Relaxed structures: P42/mnm GeO2(100) on Pnma GdAlO3(100)

3 cells of GeO2(100) on 1 of GdAlO3(100), with [01-1] along [001]; the film is strained by +5.0% and −3.1% in the plane and −0.8% along its normal. The learned potential PET-MAD placed the film on the substrate, for up to three pairs of terminations. DFT then relaxed up to 6 Å on each side of the interface, with the rest of the substrate held and the rest of the film rigid, and the same atoms of each slab alone.

The interface (14 Al, 14 Gd, 24 Ge and 90 O atoms), relaxed in r2SCAN+rVV10:
142
Lattice="5.2143 0 0 0 7.4027 0 0 0 50.4" pbc="T T F"
O 3.56 0.119 7.42
O 3.559 3.584 7.417
Gd 2.772 5.554 8.1
O 0.436 1.851 8.151
Al 5.09 0.094 8.418
Al 5.089 3.608 8.416
O 4.982 5.552 8.373
Gd 2.644 1.854 8.477
O 1.509 3.995 9.36
O 1.51 7.107 9.362
O 4.163 0.312 9.964
O 4.161 3.387 9.961
Gd 0.113 5.552 10.698
O 2.172 1.851 10.858
Al 2.604 0.015 10.953
Al 2.604 3.687 10.953
O 3.027 5.552 11.034
Gd 5.171 1.851 11.259
O 1.098 4.015 12.071
O 1.098 7.088 12.072
O 3.677 0.315 12.524
O 3.678 3.385 12.523
Gd 2.558 5.552 13.389
O 0.397 1.851 13.523
Al 0 0 13.604
Al 0 3.701 13.604
O 4.817 5.552 13.686
Gd 2.657 1.851 13.82
O 1.489 4.001 14.734
O 1.489 7.103 14.734
O 4.096 0.3 15.114
O 4.096 3.401 15.114
Gd 0.05 5.552 16.028
Al 2.607 0 16.243
O 2.21 1.851 16.162
Al 2.607 3.701 16.243
O 3.004 5.552 16.325
Gd 5.165 1.851 16.459
O 1.118 4.001 17.373
O 1.118 7.103 17.373
O 3.725 0.3 17.753
O 3.725 3.401 17.753
Gd 2.558 5.552 18.667
O 0.397 1.851 18.801
Al 0 0 18.883
Al 0 3.701 18.883
O 4.817 5.552 18.964
Gd 2.657 1.851 19.098
O 1.495 3.99 20.01
O 1.441 7.099 20.082
O 4.07 0.295 20.317
O 4.115 3.418 20.405
O 2.26 1.837 21.41
Gd 0.062 5.561 21.424
Al 2.616 3.699 21.491
Al 2.657 7.384 21.484
O 2.946 5.537 21.595
Gd 5.175 1.845 21.702
O 1.147 3.782 22.653
O 3.906 0.319 22.827
O 1.337 7.282 22.881
O 3.719 3.394 23.05
O 4.91 5.548 23.766
Gd 2.488 1.756 23.971
Gd 2.641 5.538 23.961
Al 0.01 3.757 24.164
O 0.189 1.823 24.316
Al 5.095 7.325 24.266
O 1.483 4.181 25.26
O 3.489 7.178 25.25
O 0.995 6.792 25.75
O 4.298 4.059 25.809
O 2.615 1.932 26.146
Ge 2.5 0.146 26.74
Ge 0.738 5.021 26.677
Ge 4.091 2.642 26.936
O 2.323 5.774 27.515
O 4.134 0.871 27.599
O 0.524 3.293 27.618
O 4.902 5.782 28.038
O 1.476 0.828 28.162
O 3.126 3.37 28.235
Ge 5.124 0.101 28.93
Ge 1.558 2.594 28.99
Ge 3.313 5.097 28.964
O 0.036 1.839 29.817
O 1.745 4.345 29.806
O 3.523 6.793 29.771
O 2.634 1.856 30.316
O 4.372 4.338 30.305
O 0.907 6.782 30.302
Ge 2.457 0.134 31.144
Ge 4.196 2.602 31.144
Ge 0.719 5.069 31.144
O 4.002 0.893 32
O 0.526 3.36 32
O 2.264 5.828 32
O 1.395 0.893 32.47
O 3.133 3.361 32.47
O 4.871 5.829 32.47
Ge 5.064 0.133 33.326
Ge 1.588 2.6 33.326
Ge 3.326 5.068 33.326
O 0.043 1.845 34.181
O 1.781 4.312 34.181
O 3.519 6.78 34.181
O 2.65 1.845 34.653
O 4.388 4.313 34.653
O 0.911 6.781 34.653
Ge 2.457 0.134 35.508
Ge 4.196 2.602 35.508
Ge 0.719 5.069 35.508
O 4.002 0.893 36.364
O 0.526 3.36 36.364
O 2.264 5.828 36.364
O 1.395 0.893 36.834
O 3.133 3.361 36.834
O 4.871 5.829 36.834
Ge 5.064 0.133 37.69
Ge 1.588 2.6 37.69
Ge 3.326 5.068 37.69
O 0.033 1.857 38.528
O 1.771 4.324 38.528
O 3.509 6.792 38.528
O 2.639 1.857 39.035
O 4.377 4.324 39.035
O 0.901 6.792 39.035
Ge 2.459 0.134 39.869
Ge 4.197 2.601 39.869
Ge 0.721 5.069 39.869
O 4.059 0.854 40.677
O 0.583 3.321 40.677
O 2.321 5.789 40.677
O 1.516 0.805 41.292
O 3.254 3.273 41.292
O 4.992 5.74 41.292
Ge 5 0.205 42.08
Ge 1.524 2.672 42.08
Ge 3.262 5.14 42.08
O 0.239 1.737 43.029
O 1.977 4.204 43.029
O 3.715 6.672 43.029

The strained slab of P42/mnm GeO2(100) alone (24 Ge and 48 O atoms), relaxed in r2SCAN+rVV10:
72
Lattice="5.2143 0 0 0 7.4027 0 0 0 30.24" pbc="T T F"
O 2.832 1.779 6.516
O 4.573 4.247 6.514
O 1.092 6.714 6.519
Ge 2.381 0.244 7.461
Ge 4.12 2.712 7.46
Ge 0.646 5.177 7.46
O 4.101 0.828 8.25
O 0.625 3.295 8.25
O 2.366 5.764 8.248
O 1.438 0.879 8.863
O 3.173 3.346 8.861
O 4.913 5.814 8.86
Ge 5.049 0.158 9.669
Ge 1.571 2.625 9.669
Ge 3.31 5.093 9.669
O 0.012 1.881 10.503
O 1.751 4.346 10.505
O 3.49 6.815 10.504
O 2.622 1.882 11.01
O 4.361 4.348 11.011
O 0.886 6.814 11.009
Ge 2.441 0.157 11.847
Ge 4.179 2.624 11.847
Ge 0.703 5.092 11.847
O 3.986 0.916 12.704
O 0.51 3.383 12.704
O 2.248 5.851 12.704
O 1.379 0.916 13.174
O 3.117 3.384 13.174
O 4.855 5.851 13.174
Ge 5.048 0.156 14.029
Ge 1.571 2.623 14.029
Ge 3.309 5.091 14.029
O 0.026 1.868 14.885
O 1.764 4.335 14.885
O 3.503 6.803 14.885
O 2.633 1.869 15.357
O 4.371 4.336 15.357
O 0.895 6.804 15.357
Ge 2.441 0.157 16.211
Ge 4.179 2.624 16.211
Ge 0.703 5.092 16.211
O 3.986 0.916 17.068
O 0.51 3.383 17.068
O 2.248 5.851 17.068
O 1.379 0.916 17.537
O 3.117 3.384 17.537
O 4.855 5.851 17.537
Ge 5.048 0.156 18.393
Ge 1.571 2.623 18.393
Ge 3.309 5.091 18.393
O 0.016 1.88 19.232
O 1.754 4.347 19.232
O 3.493 6.815 19.232
O 2.622 1.88 19.739
O 4.361 4.347 19.739
O 0.884 6.815 19.739
Ge 2.442 0.157 20.573
Ge 4.181 2.624 20.573
Ge 0.704 5.092 20.573
O 4.043 0.877 21.381
O 0.567 3.345 21.381
O 2.305 5.812 21.381
O 1.5 0.828 21.996
O 3.238 3.296 21.996
O 4.976 5.763 21.996
Ge 4.984 0.228 22.784
Ge 1.507 2.696 22.784
Ge 3.245 5.163 22.784
O 0.223 1.76 23.733
O 1.961 4.227 23.733
O 3.699 6.695 23.733
